Relaxed crystal structures

Nd4Si2O7S3 (I41/amd), relaxed in r2SCAN:
{"group": "I4_1/amd", "origin": 2, "cell": {"a": 11.976, "c": 14.172}, "sites": [["Nd", "16g", 0.1715, 0.4215, 0.875], ["Nd", "16h", 0, 0.0126, 0.3422], ["Si", "16h", 0, 0.1258, 0.0972], ["O", "8e", 0, 0.25, 0.1451], ["O", "16h", 0, 0.0232, 0.174], ["O", "32i", 0.1186, 0.1094, 0.0432], ["S", "4a", 0, 0.75, 0.125], ["S", "4b", 0, 0.25, 0.375], ["S", "16f", 0.3512, 0, 0]]}

Nd4Si2O7Se3 (I41/amd), relaxed in r2SCAN:
{"group": "I4_1/amd", "origin": 2, "cell": {"a": 12.125, "c": 14.473}, "sites": [["Nd", "16g", 0.1723, 0.4223, 0.875], ["Nd", "16h", 0, 0.0098, 0.334], ["Si", "16h", 0, 0.1258, 0.0939], ["O", "8e", 0, 0.25, 0.1394], ["O", "16h", 0, 0.0242, 0.1695], ["O", "32i", 0.1176, 0.1093, 0.0413], ["Se", "4a", 0, 0.75, 0.125], ["Se", "4b", 0, 0.25, 0.375], ["Se", "16f", 0.3535, 0, 0]]}

Y4Si2O7S3 (I41/amd), relaxed in r2SCAN:
{"group": "I4_1/amd", "origin": 2, "cell": {"a": 11.674, "c": 13.637}, "sites": [["Y", "16g", 0.1719, 0.4219, 0.875], ["Y", "16h", 0, 0.0136, 0.3409], ["Si", "16h", 0, 0.1249, 0.0961], ["O", "8e", 0, 0.25, 0.1482], ["O", "16h", 0, 0.0178, 0.1739], ["O", "32i", 0.1224, 0.1089, 0.0415], ["S", "4a", 0, 0.75, 0.125], ["S", "4b", 0, 0.25, 0.375], ["S", "16f", 0.3534, 0, 0]]}

Y4Mg3S9 (I41/amd), relaxed in r2SCAN:
{"group": "I4_1/amd", "origin": 1, "cell": {"a": 16.68, "c": 10.969}, "sites": [["Mg", "4a", 0, 0, 0], ["Mg", "4b", 0, 0, 0.5], ["Mg", "16f", 0.0942, 0.25, 0.125], ["Y", "16g", 0.3358, 0.3358, 0], ["Y", "16h", 0, 0.3415, 0.48], ["S", "8e", 0, 0, 0.2518], ["S", "16h", 0, 0.1629, 0.0124], ["S", "16h", 0, 0.1635, 0.5119], ["S", "32i", 0.1746, 0.3387, -0.0031]]}

Ag3Al2Si2O9 (I41/amd), relaxed in r2SCAN:
{"group": "I4_1/amd", "origin": 1, "cell": {"a": 8.043, "c": 34.853}, "sites": [["Ag", "4a", 0, 0, 0], ["Ag", "4b", 0, 0, 0.5], ["Ag", "16f", 0.184, 0.25, 0.125], ["Al", "16g", 0.2738, 0.2738, 0], ["Si", "16h", 0, 0.297, -0.0634], ["O", "8e", 0, 0, 0.3135], ["O", "16h", 0, 0.2206, -0.1062], ["O", "16h", 0, 0.2431, 0.4948], ["O", "32i", 0.162, 0.2272, -0.0402]]}

Ag5AuAl4Si4O18 (I41/amd), relaxed in r2SCAN:
{"group": "I4_1/amd", "origin": 1, "cell": {"a": 8.048, "c": 34.986}, "sites": [["Ag", "4a", 0, 0, 0], ["Au", "4b", 0, 0, 0.5], ["Ag", "16f", 0.1851, 0.25, 0.125], ["Al", "16g", 0.2723, 0.2723, 0], ["Si", "16h", 0, 0.297, -0.0634], ["O", "8e", 0, 0, 0.3128], ["O", "16h", 0, 0.2221, -0.1061], ["O", "16h", 0, 0.2443, 0.4955], ["O", "32i", 0.1617, 0.2264, -0.0402]]}

SrAg4PdAl4Si4O18 (I41/amd), relaxed in r2SCAN:
{"group": "I4_1/amd", "origin": 1, "cell": {"a": 8.157, "c": 34.021}, "sites": [["Sr", "4a", 0, 0, 0], ["Pd", "4b", 0, 0, 0.5], ["Ag", "16f", 0.1854, 0.25, 0.125], ["Al", "16g", 0.2832, 0.2832, 0], ["Si", "16h", 0, 0.3007, -0.0631], ["O", "8e", 0, 0, 0.3131], ["O", "16h", 0, 0.223, -0.1067], ["O", "16h", 0, 0.2439, 0.4946], ["O", "32i", 0.157, 0.2267, -0.0387]]}

Tm4Si2O7S3 (I41/amd), relaxed in r2SCAN:
{"group": "I4_1/amd", "origin": 2, "cell": {"a": 11.524, "c": 13.391}, "sites": [["Tm", "16g", 0.1725, 0.4225, 0.875], ["Tm", "16h", 0, 0.0138, 0.34], ["Si", "16h", 0, 0.1245, 0.0953], ["O", "8e", 0, 0.25, 0.1494], ["O", "16h", 0, 0.0153, 0.1734], ["O", "32i", 0.1246, 0.1086, 0.0406], ["S", "4a", 0, 0.75, 0.125], ["S", "4b", 0, 0.25, 0.375], ["S", "16f", 0.3546, 0, 0]]}

Nd4Si2O7Te2S (I41/amd), relaxed in r2SCAN:
{"group": "I4_1/amd", "origin": 2, "cell": {"a": 12.204, "c": 14.978}, "sites": [["Nd", "16g", 0.1652, 0.4152, 0.875], ["Nd", "16h", 0, 0.0186, 0.3209], ["Si", "16h", 0, 0.1289, 0.0877], ["O", "8e", 0, 0.25, 0.1363], ["O", "16h", 0, 0.025, 0.1597], ["O", "32i", 0.116, 0.115, 0.0353], ["S", "4a", 0, 0.75, 0.125], ["S", "4b", 0, 0.25, 0.375], ["Te", "16f", 0.357, 0, 0]]}

Nd4Si2O7Te2Se (I41/amd), relaxed in r2SCAN:
{"group": "I4_1/amd", "origin": 2, "cell": {"a": 12.279, "c": 15.001}, "sites": [["Nd", "16g", 0.1682, 0.4182, 0.875], ["Nd", "16h", 0, 0.0129, 0.3208], ["Si", "16h", 0, 0.1278, 0.0878], ["O", "8e", 0, 0.25, 0.1337], ["O", "16h", 0, 0.0253, 0.1603], ["O", "32i", 0.1158, 0.1129, 0.0361], ["Se", "4a", 0, 0.75, 0.125], ["Se", "4b", 0, 0.25, 0.375], ["Te", "16f", 0.3574, 0, 0]]}
